Relaxed crystal structures

LiTiAl2 (I4/mmm), relaxed in r2SCAN:
{"group": "I4/mmm", "cell": {"a": 4.091, "c": 7.66}, "sites": [["Ti", "2a", 0, 0, 0], ["Li", "2b", 0, 0, 0.5], ["Al", "4d", 0, 0.5, 0.25]]}

ScAl2Si (I4/mmm), relaxed in r2SCAN:
{"group": "I4/mmm", "cell": {"a": 3.842, "c": 9.021}, "sites": [["Sc", "2a", 0, 0, 0], ["Si", "2b", 0, 0, 0.5], ["Al", "4d", 0, 0.5, 0.25]]}

VBeAl2 (I4/mmm), relaxed in r2SCAN:
{"group": "I4/mmm", "cell": {"a": 3.631, "c": 8.027}, "sites": [["V", "2a", 0, 0, 0], ["Be", "2b", 0, 0, 0.5], ["Al", "4d", 0, 0.5, 0.25]]}

ScTiAl2 (I4/mmm), relaxed in r2SCAN:
{"group": "I4/mmm", "cell": {"a": 4.119, "c": 8.388}, "sites": [["Ti", "2a", 0, 0, 0], ["Sc", "2b", 0, 0, 0.5], ["Al", "4d", 0, 0.5, 0.25]]}
